Relaxed structures from a DFT study of these cases:
- HfCl4 adsorbed on a full inhibitor layer of iodoethane (bound by EtI → C2H4* + I* + ½ H2; 2.7 per nm²) on bare W(110)
- the reaction HfCl4 → HfCl3* + Cl* at a full inhibitor layer of iodoethane (bound by EtI → C2H4* + I* + ½ H2; 2.7 per nm²) on bare W(110)
- the reaction [I]* + HfCl4 → Cl* + [I]HfCl3 at a full inhibitor layer of iodoethane (bound by EtI → C2H4* + I* + ½ H2; 2.7 per nm²) on bare W(110)
- HfCl4 adsorbed on a full inhibitor layer of iodoethane (bound by EtI → C2H4* + I* + ½ H2; 2.7 per nm²), less one molecule per cell, on bare W(110)
- the reaction [I]* + HfCl4 → Cl* + [I]HfCl3* at a full inhibitor layer of iodoethane (bound by EtI → C2H4* + I* + ½ H2; 2.7 per nm²), less one molecule per cell, on bare W(110)
- the reaction HfCl4 → HfCl3* + Cl* at a full inhibitor layer of iodoethane (bound by EtI → C2H4* + I* + ½ H2; 2.7 per nm²), less one molecule per cell, on bare W(110)

They can include metastable forms and reference structures, such as a clean host or a free molecule. Learned potentials proposed many of the starting structures, and made any amorphous part.

A slab (C6Cl4H12HfI3W84), relaxed in r2SCAN+rVV10 with the first 42 atoms held:
110
Lattice="12.9382 0 0 -5.9863 11.47 0 0 0 25" pbc="T T F"
W 3.862 0.273 6
W 11.586 0.819 6
W 6.373 1.365 6
W 1.159 1.912 6
W 8.883 2.458 6
W 3.669 3.004 6
W -1.545 3.55 6
W 6.179 4.096 6
W 0.965 4.643 6
W 8.69 5.189 6
W 3.476 5.735 6
W -1.738 6.281 6
W 5.986 6.827 6
W 0.772 7.374 6
W 8.497 7.92 6
W 3.283 8.466 6
W -1.931 9.012 6
W 5.793 9.558 6
W 0.579 10.104 6
W -4.635 10.651 6
W 3.09 11.197 6
W 0 0 8.235
W 7.724 0.546 8.235
W 2.51 1.092 8.235
W 10.235 1.639 8.235
W 5.021 2.185 8.235
W -0.193 2.731 8.235
W 7.531 3.277 8.235
W 2.317 3.823 8.235
W 10.042 4.37 8.235
W 4.828 4.916 8.235
W -0.386 5.462 8.235
W 7.338 6.008 8.235
W 2.124 6.554 8.235
W -3.09 7.101 8.235
W 4.635 7.647 8.235
W -0.579 8.193 8.235
W 7.145 8.739 8.235
W 1.931 9.285 8.235
W -3.283 9.832 8.235
W 4.441 10.378 8.235
W -0.772 10.924 8.235
W 5.995 6.824 10.447
W 3.853 0.275 10.456
W 11.59 0.812 10.486
W 6.387 1.374 10.474
W 1.156 1.922 10.479
W 8.882 2.456 10.458
W 3.674 3.006 10.47
W -1.547 3.548 10.485
W 6.163 4.094 10.451
W 0.971 4.644 10.471
W 8.693 5.178 10.5
W 3.477 5.747 10.496
W -1.753 6.274 10.464
W 0.767 7.38 10.463
W 8.495 7.92 10.472
W 3.29 8.475 10.481
W -1.935 9.008 10.478
W 5.79 9.54 10.477
W 0.583 10.105 10.467
W -4.627 10.649 10.466
W 3.089 11.193 10.465
W 0.016 0.044 12.622
W 7.72 0.577 12.617
W 2.483 1.018 12.644
W 10.249 1.61 12.619
W 5.016 2.235 12.61
W 4.79 4.967 12.641
W -0.423 5.51 12.618
W 7.346 5.983 12.607
W -0.55 8.211 12.613
W 7.147 8.676 12.613
W 1.927 9.304 12.607
W -0.781 10.884 12.625
W -0.19 2.752 12.737
W 7.508 3.292 12.743
W 2.336 3.842 12.701
W 9.99 4.295 12.696
W 2.086 6.517 12.737
W -3.07 7.086 12.697
W 4.639 7.64 12.717
W -3.222 9.863 12.668
W 4.492 10.411 12.748
C 10.435 0.233 14.587
C 7.307 4.649 14.607
Cl -2.019 5.631 14.56
C 4.672 6.395 14.594
C 3.525 7.301 14.565
C 5.713 10.953 14.57
H 12.617 0.136 14.684
H 10.578 1.346 14.695
C 8.365 3.635 14.734
H 4.36 5.325 14.737
H 2.515 6.724 14.658
H 7.689 5.688 14.758
I 3.382 2.245 14.903
I 0.88 10.637 14.949
I -4.153 8.646 14.995
H 9.339 3.929 15.122
H 8.078 2.692 15.209
H 6.402 4.494 15.188
Hf 0.941 4.991 15.167
H 5.494 6.629 15.267
H 3.429 8.104 15.29
H 5.819 10.111 15.25
H 3.68 11.389 15.289
Cl -0.275 2.865 15.387
Cl 0.189 7.015 16.242
Cl 2.575 4.802 16.894

A slab (C6Cl4H12HfI3W84), relaxed in r2SCAN+rVV10 with the first 42 atoms held:
110
Lattice="12.9382 0 0 -5.9863 11.47 0 0 0 25" pbc="T T F"
W 3.862 0.273 6
W 11.586 0.819 6
W 6.373 1.365 6
W 1.159 1.912 6
W 8.883 2.458 6
W 3.669 3.004 6
W -1.545 3.55 6
W 6.179 4.096 6
W 0.965 4.643 6
W 8.69 5.189 6
W 3.476 5.735 6
W -1.738 6.281 6
W 5.986 6.827 6
W 0.772 7.374 6
W 8.497 7.92 6
W 3.283 8.466 6
W -1.931 9.012 6
W 5.793 9.558 6
W 0.579 10.104 6
W -4.635 10.651 6
W 3.09 11.197 6
W 0 0 8.235
W 7.724 0.546 8.235
W 2.51 1.092 8.235
W 10.235 1.639 8.235
W 5.021 2.185 8.235
W -0.193 2.731 8.235
W 7.531 3.277 8.235
W 2.317 3.823 8.235
W 10.042 4.37 8.235
W 4.828 4.916 8.235
W -0.386 5.462 8.235
W 7.338 6.008 8.235
W 2.124 6.554 8.235
W -3.09 7.101 8.235
W 4.635 7.647 8.235
W -0.579 8.193 8.235
W 7.145 8.739 8.235
W 1.931 9.285 8.235
W -3.283 9.832 8.235
W 4.441 10.378 8.235
W -0.772 10.924 8.235
W 5.989 6.827 10.448
W 3.853 0.268 10.475
W 11.584 0.815 10.483
W 6.371 1.366 10.511
W 1.146 1.928 10.47
W 8.881 2.454 10.469
W 3.666 2.998 10.48
W -1.537 3.554 10.475
W 6.173 4.082 10.463
W 0.964 4.631 10.486
W 8.684 5.174 10.468
W 3.472 5.735 10.485
W -1.739 6.283 10.457
W 0.764 7.374 10.467
W 8.496 7.922 10.468
W 3.296 8.474 10.454
W -1.924 9.027 10.484
W 5.788 9.538 10.469
W 0.58 10.092 10.466
W -4.627 10.651 10.466
W 3.083 11.199 10.463
W 0.021 0.024 12.605
W 7.73 0.573 12.633
W 2.47 1.061 12.617
W 10.243 1.598 12.625
W 4.805 4.901 12.61
W 7.366 5.975 12.603
W 2.131 6.52 12.644
W -3.135 7.081 12.592
W 7.145 8.675 12.619
W 1.941 9.271 12.567
W 5.03 2.223 12.654
W 2.326 3.831 12.736
W 10.015 4.362 12.651
W -0.459 5.486 12.669
W 4.622 7.622 12.713
W -0.57 8.184 12.657
W -3.279 9.824 12.678
W 4.483 10.391 12.721
W -0.782 10.877 12.731
W -0.207 2.756 12.765
W 7.545 3.275 12.765
C 5.73 10.888 14.546
C 10.449 0.158 14.583
C 8.759 3.852 14.597
C 7.502 4.612 14.59
C 4.757 6.338 14.556
C 3.526 7.128 14.576
H 12.638 0.056 14.671
H 10.567 1.265 14.707
H 9.67 4.529 14.693
H 4.608 5.229 14.675
H 7.67 5.718 14.691
H 2.57 6.507 14.67
I 4.004 0.82 14.916
Cl -0.698 6.947 14.902
I 1.078 10.441 14.944
I -4.14 8.537 15.027
Hf 0.546 4.723 15.173
H 5.563 6.637 15.224
H 5.839 10.033 15.21
H 8.865 3.034 15.305
Cl 2.745 3.841 15.346
H 6.711 4.314 15.276
H 3.437 7.958 15.273
H 3.703 11.294 15.284
Cl -0.423 2.545 15.363
Cl 0.349 5.234 17.506

A slab (C6H12I3W84), relaxed in r2SCAN+rVV10 with the first 42 atoms held:
105
Lattice="12.9382 0 0 -5.9863 11.47 0 0 0 22.5" pbc="T T F"
W 3.862 0.273 6
W 11.586 0.819 6
W 6.373 1.365 6
W 1.159 1.912 6
W 8.883 2.458 6
W 3.669 3.004 6
W -1.545 3.55 6
W 6.179 4.096 6
W 0.965 4.643 6
W 8.69 5.189 6
W 3.476 5.735 6
W -1.738 6.281 6
W 5.986 6.827 6
W 0.772 7.374 6
W 8.497 7.92 6
W 3.283 8.466 6
W -1.931 9.012 6
W 5.793 9.558 6
W 0.579 10.104 6
W -4.635 10.651 6
W 3.09 11.197 6
W 0 0 8.235
W 7.724 0.546 8.235
W 2.51 1.092 8.235
W 10.235 1.639 8.235
W 5.021 2.185 8.235
W -0.193 2.731 8.235
W 7.531 3.277 8.235
W 2.317 3.823 8.235
W 10.042 4.37 8.235
W 4.828 4.916 8.235
W -0.386 5.462 8.235
W 7.338 6.008 8.235
W 2.124 6.554 8.235
W -3.09 7.101 8.235
W 4.635 7.647 8.235
W -0.579 8.193 8.235
W 7.145 8.739 8.235
W 1.931 9.285 8.235
W -3.283 9.832 8.235
W 4.441 10.378 8.235
W -0.772 10.924 8.235
W 1.14 1.908 10.444
W 3.852 0.27 10.482
W 11.577 0.799 10.476
W 6.374 1.372 10.509
W 8.884 2.457 10.472
W 3.669 3.001 10.464
W -1.543 3.544 10.463
W 6.176 4.09 10.467
W 0.968 4.649 10.465
W 8.693 5.18 10.486
W 3.479 5.747 10.475
W -1.731 6.272 10.469
W 5.985 6.826 10.461
W 0.762 7.38 10.468
W 8.495 7.916 10.47
W 3.292 8.474 10.471
W -1.928 9.016 10.492
W 5.786 9.537 10.483
W 0.576 10.106 10.473
W -4.625 10.647 10.468
W 3.083 11.2 10.471
W 0.022 0.03 12.619
W 7.724 0.583 12.629
W 2.464 1.089 12.645
W 10.272 1.6 12.644
W -0.193 2.733 12.598
W 2.303 3.848 12.594
W 4.752 4.897 12.635
W -0.391 5.46 12.644
W 7.367 5.981 12.602
W -0.596 8.157 12.628
W 7.146 8.661 12.623
W 1.936 9.293 12.59
W 5.025 2.252 12.657
W 10.044 4.372 12.68
W 2.107 6.541 12.661
W -3.091 7.077 12.663
W 4.605 7.611 12.747
W -3.27 9.831 12.666
W 4.484 10.398 12.746
W -0.806 10.893 12.73
W 7.55 3.283 12.76
C 10.488 0.221 14.599
C 8.739 3.876 14.604
C 7.473 4.624 14.586
C 4.663 6.28 14.576
C 3.422 7.063 14.592
C 5.748 10.915 14.561
H 12.663 0.095 14.665
H 10.686 1.332 14.694
H 9.638 4.556 14.728
H 4.46 5.163 14.671
H 7.627 5.73 14.698
H 2.493 6.417 14.705
I 3.993 1.065 14.973
I -4.093 8.532 15.017
I 1.03 10.449 14.969
H 5.857 10.072 15.24
H 8.834 3.044 15.297
H 6.676 4.312 15.257
H 5.461 6.551 15.265
H 3.336 7.898 15.283
H 3.735 11.405 15.315

A slab (C6H12I3W84), relaxed in r2SCAN+rVV10 with the first 42 atoms held:
105
Lattice="12.9382 0 0 -5.9863 11.47 0 0 0 22.5" pbc="T T F"
W 3.862 0.273 6
W 11.586 0.819 6
W 6.373 1.365 6
W 1.159 1.912 6
W 8.883 2.458 6
W 3.669 3.004 6
W -1.545 3.55 6
W 6.179 4.096 6
W 0.965 4.643 6
W 8.69 5.189 6
W 3.476 5.735 6
W -1.738 6.281 6
W 5.986 6.827 6
W 0.772 7.374 6
W 8.497 7.92 6
W 3.283 8.466 6
W -1.931 9.012 6
W 5.793 9.558 6
W 0.579 10.104 6
W -4.635 10.651 6
W 3.09 11.197 6
W 0 0 8.235
W 7.724 0.546 8.235
W 2.51 1.092 8.235
W 10.235 1.639 8.235
W 5.021 2.185 8.235
W -0.193 2.731 8.235
W 7.531 3.277 8.235
W 2.317 3.823 8.235
W 10.042 4.37 8.235
W 4.828 4.916 8.235
W -0.386 5.462 8.235
W 7.338 6.008 8.235
W 2.124 6.554 8.235
W -3.09 7.101 8.235
W 4.635 7.647 8.235
W -0.579 8.193 8.235
W 7.145 8.739 8.235
W 1.931 9.285 8.235
W -3.283 9.832 8.235
W 4.441 10.378 8.235
W -0.772 10.924 8.235
W 3.849 0.276 10.466
W 11.58 0.8 10.477
W 6.384 1.378 10.484
W 1.157 1.915 10.47
W 8.886 2.458 10.468
W 3.671 3.005 10.471
W -1.541 3.542 10.464
W 6.176 4.088 10.465
W 0.964 4.656 10.461
W 8.695 5.179 10.484
W 3.472 5.744 10.484
W -1.733 6.271 10.466
W 5.986 6.828 10.457
W 0.765 7.382 10.468
W 8.495 7.914 10.472
W 3.287 8.48 10.479
W -1.932 9.008 10.477
W 5.786 9.536 10.486
W 0.577 10.107 10.468
W -4.625 10.648 10.47
W 3.083 11.197 10.468
W 0.009 0.043 12.63
W 7.706 0.584 12.626
W 10.254 1.597 12.641
W 5.008 2.224 12.635
W -0.208 2.729 12.603
W 4.79 4.939 12.612
W -0.386 5.459 12.63
W 7.369 5.985 12.606
W -0.584 8.156 12.62
W 7.153 8.665 12.616
W 1.92 9.305 12.616
W -0.796 10.884 12.626
W 2.472 1.051 12.672
W 2.309 3.848 12.657
W 10.038 4.374 12.678
W 2.121 6.542 12.668
W -3.087 7.075 12.66
W -3.236 9.872 12.668
W 4.477 10.399 12.747
W 7.539 3.296 12.755
W 4.611 7.615 12.757
C 10.452 0.229 14.596
C 8.736 3.867 14.603
C 7.468 4.613 14.591
C 4.672 6.313 14.598
C 3.409 7.064 14.603
C 5.717 10.928 14.567
H 12.626 0.117 14.669
H 10.648 1.34 14.693
H 9.634 4.549 14.729
H 4.515 5.205 14.703
H 7.621 5.719 14.703
H 2.503 6.39 14.719
I 3.3 2.394 14.975
I -4.07 8.542 14.989
I 0.856 10.614 14.966
H 8.833 3.032 15.292
H 6.673 4.3 15.265
H 5.465 6.618 15.278
H 3.301 7.901 15.288
H 5.83 10.091 15.251
H 3.692 11.408 15.303

A slab (C6Cl4H12HfI3W84), relaxed in r2SCAN+rVV10 with the first 42 atoms held:
110
Lattice="12.9382 0 0 -5.9863 11.47 0 0 0 25" pbc="T T F"
W 3.862 0.273 6
W 11.586 0.819 6
W 6.373 1.365 6
W 1.159 1.912 6
W 8.883 2.458 6
W 3.669 3.004 6
W -1.545 3.55 6
W 6.179 4.096 6
W 0.965 4.643 6
W 8.69 5.189 6
W 3.476 5.735 6
W -1.738 6.281 6
W 5.986 6.827 6
W 0.772 7.374 6
W 8.497 7.92 6
W 3.283 8.466 6
W -1.931 9.012 6
W 5.793 9.558 6
W 0.579 10.104 6
W -4.635 10.651 6
W 3.09 11.197 6
W 0 0 8.235
W 7.724 0.546 8.235
W 2.51 1.092 8.235
W 10.235 1.639 8.235
W 5.021 2.185 8.235
W -0.193 2.731 8.235
W 7.531 3.277 8.235
W 2.317 3.823 8.235
W 10.042 4.37 8.235
W 4.828 4.916 8.235
W -0.386 5.462 8.235
W 7.338 6.008 8.235
W 2.124 6.554 8.235
W -3.09 7.101 8.235
W 4.635 7.647 8.235
W -0.579 8.193 8.235
W 7.145 8.739 8.235
W 1.931 9.285 8.235
W -3.283 9.832 8.235
W 4.441 10.378 8.235
W -0.772 10.924 8.235
W 3.867 0.262 10.468
W 11.586 0.809 10.489
W 6.375 1.373 10.494
W 1.155 1.918 10.475
W 8.878 2.453 10.458
W 3.666 2.999 10.467
W -1.545 3.546 10.455
W 6.17 4.089 10.463
W 0.965 4.642 10.498
W 8.685 5.179 10.475
W 3.469 5.741 10.493
W -1.728 6.278 10.46
W 5.989 6.829 10.455
W 0.769 7.373 10.482
W 8.495 7.919 10.469
W 3.298 8.471 10.464
W -1.932 9.019 10.472
W 5.793 9.544 10.475
W 0.577 10.096 10.463
W -4.623 10.654 10.476
W 3.083 11.2 10.452
W 7.717 0.565 12.62
W 10.229 1.579 12.618
W 5.049 2.242 12.641
W 10.028 4.393 12.617
W 4.791 4.886 12.608
W -0.436 5.439 12.632
W 7.361 5.972 12.621
W -3.133 7.081 12.622
W -0.574 8.202 12.642
W 7.149 8.681 12.609
W 1.961 9.308 12.578
W 0.04 0.06 12.691
W 2.534 1.059 12.662
W -0.25 2.76 12.711
W 2.313 3.822 12.726
W 2.142 6.583 12.706
W 4.608 7.62 12.725
W -3.266 9.821 12.664
W 4.491 10.394 12.719
W -0.805 10.867 12.691
W 7.551 3.292 12.751
C 4.837 6.272 14.545
C 10.42 0.202 14.586
C 8.805 3.828 14.571
C 7.539 4.575 14.597
Cl 0.126 6.743 14.638
C 3.605 7.074 14.641
C 5.618 10.816 14.56
H 10.66 1.289 14.701
H 9.701 4.517 14.675
H 4.65 5.17 14.69
H 7.704 5.676 14.721
H 6.61 11.395 14.659
H 2.711 6.466 14.868
I 4.212 1.046 15.034
I -4.083 8.493 14.989
I 1.113 10.43 14.983
Hf 1.301 1.821 15.054
H 5.676 6.56 15.173
H 8.927 2.995 15.259
Cl -0.74 3.11 15.3
Cl 2.41 3.988 15.317
H 6.755 4.255 15.282
H 3.604 7.95 15.288
H 5.709 9.997 15.27
H 3.641 11.411 15.279
Cl 1.095 0.36 16.928

A slab (C6Cl4H12HfI3W84), relaxed in r2SCAN+rVV10 with the first 42 atoms held:
110
Lattice="12.9382 0 0 -5.9863 11.47 0 0 0 25" pbc="T T F"
W 3.862 0.273 6
W 11.586 0.819 6
W 6.373 1.365 6
W 1.159 1.912 6
W 8.883 2.458 6
W 3.669 3.004 6
W -1.545 3.55 6
W 6.179 4.096 6
W 0.965 4.643 6
W 8.69 5.189 6
W 3.476 5.735 6
W -1.738 6.281 6
W 5.986 6.827 6
W 0.772 7.374 6
W 8.497 7.92 6
W 3.283 8.466 6
W -1.931 9.012 6
W 5.793 9.558 6
W 0.579 10.104 6
W -4.635 10.651 6
W 3.09 11.197 6
W 0 0 8.235
W 7.724 0.546 8.235
W 2.51 1.092 8.235
W 10.235 1.639 8.235
W 5.021 2.185 8.235
W -0.193 2.731 8.235
W 7.531 3.277 8.235
W 2.317 3.823 8.235
W 10.042 4.37 8.235
W 4.828 4.916 8.235
W -0.386 5.462 8.235
W 7.338 6.008 8.235
W 2.124 6.554 8.235
W -3.09 7.101 8.235
W 4.635 7.647 8.235
W -0.579 8.193 8.235
W 7.145 8.739 8.235
W 1.931 9.285 8.235
W -3.283 9.832 8.235
W 4.441 10.378 8.235
W -0.772 10.924 8.235
W 3.655 3.006 10.439
W 6.173 4.087 10.449
W 3.87 0.261 10.457
W 11.572 0.8 10.485
W 6.382 1.377 10.48
W 1.153 1.902 10.456
W 8.892 2.467 10.458
W -1.537 3.571 10.474
W 0.965 4.648 10.479
W 8.686 5.176 10.489
W 3.474 5.742 10.471
W -1.729 6.291 10.485
W 5.988 6.829 10.459
W 0.762 7.367 10.475
W 8.479 7.92 10.454
W 3.286 8.488 10.512
W -1.93 9.021 10.473
W 5.772 9.543 10.505
W 0.569 10.098 10.471
W -4.629 10.645 10.457
W 3.09 11.196 10.473
W 7.7 0.579 12.574
W 2.484 1.067 12.63
W 10.271 1.631 12.631
W 5.019 2.201 12.615
W -0.171 2.688 12.606
W 2.356 3.838 12.622
W 4.798 4.856 12.602
W 7.376 5.97 12.622
W 2.169 6.542 12.647
W -3.121 7.114 12.646
W 7.137 8.666 12.618
W 1.91 9.275 12.624
W -3.274 9.908 12.633
W 6.93 11.443 12.605
W 7.57 3.307 12.739
W 10.068 4.424 12.701
W 4.657 7.569 12.747
W -0.577 8.219 12.717
W -0.815 10.922 12.654
W -0.344 5.459 12.759
W 4.458 10.451 12.919
C 4.762 6.158 14.54
C 10.589 0.597 14.635
H 11.014 1.652 14.578
C 8.693 3.73 14.58
C 7.505 4.58 14.597
H 4.585 5.032 14.625
C 3.519 6.919 14.597
H 12.704 0.074 14.7
H 9.674 4.311 14.697
H 7.752 5.672 14.716
H 2.608 6.262 14.693
C 5.693 11.081 14.676
Cl 2.704 9.871 14.843
I 6.004 0.924 14.959
I 1.652 2.396 14.958
I -4.176 8.785 15.038
Hf -1.928 6.619 15.096
H 5.562 6.43 15.225
H 8.758 2.895 15.274
H 6.695 4.314 15.273
Cl 0.042 5.275 15.313
H 3.445 7.722 15.321
Cl -0.534 8.596 15.277
H 9.811 0.532 15.389
H 5.681 10.312 15.445
Cl 9.84 5.823 17.015

A slab (C6ClH12I2W84), relaxed in r2SCAN+rVV10 with the first 42 atoms held:
105
Lattice="12.9382 0 0 -5.9863 11.47 0 0 0 25" pbc="T T F"
W 3.862 0.273 6
W 11.586 0.819 6
W 6.373 1.365 6
W 1.159 1.912 6
W 8.883 2.458 6
W 3.669 3.004 6
W -1.545 3.55 6
W 6.179 4.096 6
W 0.965 4.643 6
W 8.69 5.189 6
W 3.476 5.735 6
W -1.738 6.281 6
W 5.986 6.827 6
W 0.772 7.374 6
W 8.497 7.92 6
W 3.283 8.466 6
W -1.931 9.012 6
W 5.793 9.558 6
W 0.579 10.104 6
W -4.635 10.651 6
W 3.09 11.197 6
W 0 0 8.235
W 7.724 0.546 8.235
W 2.51 1.092 8.235
W 10.235 1.639 8.235
W 5.021 2.185 8.235
W -0.193 2.731 8.235
W 7.531 3.277 8.235
W 2.317 3.823 8.235
W 10.042 4.37 8.235
W 4.828 4.916 8.235
W -0.386 5.462 8.235
W 7.338 6.008 8.235
W 2.124 6.554 8.235
W -3.09 7.101 8.235
W 4.635 7.647 8.235
W -0.579 8.193 8.235
W 7.145 8.739 8.235
W 1.931 9.285 8.235
W -3.283 9.832 8.235
W 4.441 10.378 8.235
W -0.772 10.924 8.235
W 3.655 3.005 10.442
W -1.544 3.549 10.449
W 3.866 0.268 10.471
W 11.576 0.797 10.489
W 6.376 1.378 10.486
W 1.154 1.9 10.473
W 8.886 2.466 10.456
W 6.18 4.09 10.462
W 0.965 4.645 10.474
W 8.686 5.177 10.487
W 3.475 5.745 10.474
W -1.734 6.277 10.469
W 5.987 6.828 10.469
W 0.77 7.382 10.459
W 8.494 7.915 10.462
W 3.288 8.491 10.525
W -1.928 9.019 10.47
W 5.782 9.541 10.51
W 0.569 10.109 10.468
W -4.623 10.651 10.458
W 3.092 11.192 10.475
W 7.696 0.595 12.57
W 10.267 1.612 12.635
W 5.007 2.207 12.616
W -0.192 2.718 12.613
W 2.343 3.858 12.638
W 10.068 4.387 12.646
W 4.797 4.861 12.603
W -0.377 5.486 12.627
W 7.416 6.019 12.632
W -3.078 7.107 12.62
W -0.568 8.209 12.625
W 7.154 8.699 12.62
W 1.873 9.27 12.649
W -3.29 9.844 12.622
W 6.943 11.422 12.639
W 2.479 1.067 12.661
W 2.138 6.538 12.675
W 4.656 7.575 12.746
W -0.82 10.894 12.677
W 7.582 3.33 12.768
W 4.454 10.443 12.934
C 4.757 6.151 14.539
C 10.595 0.59 14.647
H 11.018 1.643 14.591
C 8.797 3.861 14.598
C 7.548 4.629 14.606
H 4.584 5.025 14.625
C 3.513 6.91 14.592
H 12.714 0.06 14.721
H 9.723 4.508 14.704
H 7.724 5.741 14.704
H 2.601 6.24 14.685
C 5.699 11.073 14.688
Cl 2.707 9.864 14.85
I 6.026 0.915 14.951
I 1.525 2.554 14.977
H 5.552 6.426 15.228
H 8.885 3.017 15.28
H 6.759 4.331 15.294
H 3.43 7.706 15.322
H 9.815 0.526 15.4
H 5.684 10.304 15.457
